Relaxed structures: Pmmn Cu3Ge(001) on P-6m2 WC(11-20)

2 cells of Cu3Ge(001) on 3 of WC(11-20), with [010] along [1-100]; the film is strained by +2.2% and −3.6% in the plane and +1.0% along its normal. The learned potential PET-MAD placed the film on the substrate, for up to three pairs of terminations. DFT then relaxed up to 6 Å on each side of the interface, with the rest of the substrate held and the rest of the film rigid, and the same atoms of each slab alone.

The interface (24 C, 36 Cu, 12 Ge and 24 W atoms), relaxed in r2SCAN+rVV10:
96
Lattice="0 5.0315 0 -8.4986 0 0 0 0 38.4" pbc="T T F"
W -5.666 2.423 7.244
W -2.833 2.423 7.244
W 0 2.423 7.244
C -7.081 0.961 7.276
C -4.248 0.961 7.276
C -1.415 0.961 7.276
W -5.665 0.006 8.541
W -2.832 0.006 8.541
W 0.001 0.006 8.541
C -7.083 3.365 8.572
C -4.25 3.365 8.572
C -1.417 3.365 8.572
C -7.084 0.836 10.041
C -4.251 0.836 10.041
C -1.418 0.836 10.041
W -5.666 2.526 10.042
W -2.833 2.526 10.042
W 0 2.526 10.042
W -8.498 0 11.486
W -5.665 0 11.486
W -2.832 0 11.486
C -7.084 3.351 11.491
C -4.252 3.351 11.491
C -1.419 3.351 11.491
C -7.082 0.838 12.926
C -4.245 0.84 12.938
C -1.421 0.84 12.938
W -5.665 2.512 12.943
W -0.001 2.512 12.943
W -2.833 2.514 12.95
W -2.833 0.006 14.399
C -7.082 3.347 14.381
C -4.245 3.35 14.401
C -1.421 3.35 14.401
W -5.66 5.028 14.368
W -0.005 5.028 14.368
C -7.082 0.841 15.783
C -4.231 0.839 15.872
C -1.434 0.839 15.872
W -5.66 2.518 15.859
W -2.833 2.535 15.892
W -0.005 2.518 15.859
C -7.082 3.434 17.163
C -4.255 3.488 17.174
C -1.411 3.488 17.174
W -8.462 4.995 17.197
W -5.702 4.995 17.197
W -2.833 5.026 17.347
Cu -7.082 2.023 18.516
Cu -4.774 3.395 19.131
Cu -0.889 3.395 19.13
Ge -4.79 0.98 19.306
Ge -0.874 0.98 19.307
Cu -7.081 4.725 19.717
Cu -2.832 2.182 20.072
Cu -2.832 4.697 20.122
Cu -4.982 2.193 21.408
Cu -0.68 2.193 21.407
Cu -5.029 4.68 21.4
Cu -0.634 4.68 21.4
Ge -7.08 3.4 22.042
Cu -7.08 0.907 22.154
Ge -2.831 3.441 22.247
Cu -2.831 0.916 22.294
Ge -4.98 0.932 23.714
Ge -0.681 0.932 23.714
Cu -4.986 3.445 23.695
Cu -0.675 3.445 23.695
Cu -7.08 2.178 24.491
Cu -2.831 2.178 24.491
Cu -7.08 4.702 24.491
Cu -2.831 4.702 24.491
Cu -4.955 2.187 25.968
Cu -0.706 2.187 25.968
Cu -4.955 4.694 25.968
Cu -0.706 4.694 25.968
Cu -7.077 0.923 26.736
Cu -2.828 0.923 26.736
Ge -7.078 3.439 26.677
Ge -2.829 3.439 26.677
Ge -4.955 0.926 28.237
Ge -0.706 0.926 28.237
Cu -4.956 3.443 28.217
Cu -0.707 3.443 28.217
Cu -7.08 2.198 28.946
Cu -2.831 2.198 28.946
Cu -7.083 4.686 28.947
Cu -2.834 4.686 28.947
Cu -4.956 2.197 30.475
Cu -0.707 2.197 30.475
Cu -4.953 4.688 30.477
Cu -0.704 4.688 30.477
Cu -7.079 0.925 31.112
Cu -2.83 0.925 31.112
Ge -7.078 3.44 31.203
Ge -2.829 3.44 31.203

The strained slab of Pmmn Cu3Ge(001) alone (36 Cu and 12 Ge atoms), relaxed in r2SCAN+rVV10:
48
Lattice="0 5.0315 0 -8.4986 0 0 0 0 25.6" pbc="T T F"
Ge -4.955 0.876 6.771
Ge -0.705 0.876 6.771
Cu -4.955 3.393 6.874
Cu -0.705 3.393 6.875
Cu -7.079 2.113 7.524
Cu -2.83 2.113 7.524
Cu -7.079 4.672 7.524
Cu -2.83 4.672 7.524
Cu -4.955 2.122 9.034
Cu -0.705 2.122 9.034
Cu -4.954 4.662 9.035
Cu -0.706 4.662 9.035
Ge -7.079 3.392 9.734
Ge -2.83 3.392 9.734
Cu -7.079 0.876 9.79
Cu -2.83 0.876 9.789
Ge -4.955 0.875 11.327
Ge -0.705 0.875 11.327
Cu -4.955 3.391 11.287
Cu -0.705 3.39 11.288
Cu -7.079 2.128 12.061
Cu -2.83 2.128 12.061
Cu -7.079 4.653 12.061
Cu -2.83 4.653 12.061
Cu -4.955 2.137 13.538
Cu -0.705 2.137 13.538
Cu -4.955 4.644 13.538
Cu -0.705 4.644 13.538
Ge -7.078 3.39 14.248
Ge -2.828 3.39 14.248
Cu -7.077 0.874 14.306
Cu -2.827 0.874 14.306
Ge -4.955 0.876 15.807
Ge -0.705 0.876 15.807
Cu -4.955 3.393 15.787
Cu -0.706 3.393 15.787
Cu -7.08 2.148 16.516
Cu -2.83 2.148 16.516
Cu -7.083 4.636 16.517
Cu -2.833 4.636 16.517
Cu -4.955 2.147 18.045
Cu -0.706 2.147 18.045
Cu -4.952 4.639 18.047
Cu -0.703 4.639 18.047
Cu -7.078 0.876 18.682
Cu -2.829 0.876 18.682
Ge -7.078 3.391 18.773
Ge -2.828 3.391 18.773

The interface (24 C, 36 Cu, 12 Ge and 24 W atoms), relaxed in r2SCAN+rVV10:
96
Lattice="0 5.0315 0 -8.4986 0 0 0 0 38.4" pbc="T T F"
W -5.666 2.423 7.343
W -2.833 2.423 7.343
W 0 2.423 7.343
C -7.081 0.961 7.375
C -4.248 0.961 7.375
C -1.415 0.961 7.375
W -5.665 0.006 8.64
W -2.832 0.006 8.64
W 0.001 0.006 8.64
C -7.083 3.365 8.671
C -4.25 3.365 8.671
C -1.417 3.365 8.671
C -7.084 0.836 10.141
C -4.251 0.836 10.141
C -1.418 0.836 10.141
W -5.666 2.526 10.141
W -2.833 2.526 10.141
W 0 2.526 10.141
W -8.498 0 11.585
W -5.665 0 11.585
W -2.832 0 11.585
C -7.084 3.351 11.59
C -4.252 3.351 11.59
C -1.419 3.351 11.59
C -7.084 0.84 13.033
C -4.251 0.842 13.031
C -1.418 0.84 13.033
W -5.668 2.514 13.044
W -2.834 2.514 13.044
W -0.002 2.513 13.042
W -5.672 0.002 14.473
W -2.832 0.002 14.474
W -0.004 0 14.486
C -7.092 3.349 14.491
C -1.413 3.349 14.491
C -4.252 3.357 14.493
C -7.11 0.832 15.949
C -4.253 0.863 15.918
C -1.401 0.832 15.952
W -5.681 2.521 15.967
W -2.826 2.521 15.967
W -0.005 2.52 15.958
C -4.256 3.487 17.249
C -7.089 3.481 17.252
C -1.421 3.478 17.254
W -5.643 5.013 17.295
W -2.87 5.01 17.304
W -0.007 5.005 17.444
Cu -6.56 2.258 18.727
Cu -1.998 2.28 18.734
Cu -4.291 3.55 19.355
Ge -4.27 1.112 19.497
Cu -6.556 4.812 19.595
Cu -2.053 4.854 19.641
Ge -0.01 1.16 19.941
Cu -0.044 3.533 20.04
Cu -6.235 1.18 21.535
Cu -1.97 1.181 21.625
Ge -6.216 3.617 21.598
Ge -2.019 3.621 21.664
Cu -4.113 4.93 22.018
Cu -4.12 2.408 22.154
Cu -8.338 4.924 22.233
Cu -8.35 2.412 22.33
Cu -6.211 2.399 23.761
Cu -2.021 2.404 23.797
Cu -6.207 4.932 23.77
Cu -2.012 4.934 23.804
Ge -8.365 1.175 24.505
Ge -4.115 1.175 24.505
Cu -8.365 3.69 24.532
Cu -4.116 3.69 24.532
Cu -6.24 1.175 26.031
Cu -1.991 1.175 26.031
Ge -6.24 3.691 26.059
Ge -1.991 3.691 26.059
Cu -8.366 2.431 26.747
Cu -4.116 2.431 26.747
Cu -8.368 4.95 26.749
Cu -4.119 4.95 26.749
Cu -6.243 2.44 28.308
Cu -1.994 2.44 28.308
Cu -6.245 4.941 28.31
Cu -1.995 4.941 28.31
Ge -8.365 1.175 28.942
Ge -4.115 1.175 28.942
Cu -8.37 3.691 28.919
Cu -4.12 3.691 28.919
Cu -6.238 1.177 30.595
Cu -1.989 1.177 30.595
Ge -6.24 3.692 30.757
Ge -1.99 3.692 30.757
Cu -8.364 2.437 31.104
Cu -4.115 2.437 31.104
Cu -8.365 4.944 31.105
Cu -4.115 4.944 31.105

The strained slab of Pmmn Cu3Ge(001) alone (36 Cu and 12 Ge atoms), relaxed in r2SCAN+rVV10:
48
Lattice="0 5.0315 0 -8.4986 0 0 0 0 25.6" pbc="T T F"
Cu -6.293 2.388 6.944
Cu -2.043 2.388 6.945
Cu -6.293 4.909 6.944
Cu -2.044 4.909 6.944
Ge -8.417 1.133 7.292
Ge -4.168 1.133 7.293
Cu -8.417 3.649 7.468
Cu -4.168 3.648 7.468
Cu -6.29 1.133 9.131
Cu -2.041 1.133 9.132
Ge -6.29 3.649 9.089
Ge -2.041 3.649 9.089
Cu -8.414 2.384 9.772
Cu -4.165 2.385 9.773
Cu -8.414 4.911 9.774
Cu -4.165 4.912 9.773
Cu -6.288 2.388 11.308
Cu -2.038 2.389 11.308
Cu -6.287 4.908 11.308
Cu -2.038 4.909 11.308
Ge -8.412 1.133 12.027
Ge -4.162 1.133 12.027
Cu -8.412 3.648 12.054
Cu -4.162 3.648 12.054
Cu -6.287 1.132 13.553
Cu -2.038 1.132 13.553
Ge -6.287 3.648 13.581
Ge -2.038 3.648 13.581
Cu -8.412 2.389 14.269
Cu -4.163 2.389 14.269
Cu -8.415 4.908 14.271
Cu -4.165 4.908 14.271
Cu -6.29 2.398 15.83
Cu -2.04 2.398 15.83
Cu -6.291 4.899 15.831
Cu -2.042 4.899 15.831
Cu -8.416 3.648 16.441
Cu -4.167 3.648 16.441
Ge -8.412 1.133 16.464
Ge -4.162 1.133 16.464
Cu -6.285 1.135 18.117
Cu -2.036 1.135 18.117
Ge -6.287 3.65 18.279
Ge -2.037 3.65 18.279
Cu -8.411 2.395 18.626
Cu -4.162 2.395 18.626
Cu -8.412 4.902 18.627
Cu -4.162 4.902 18.627
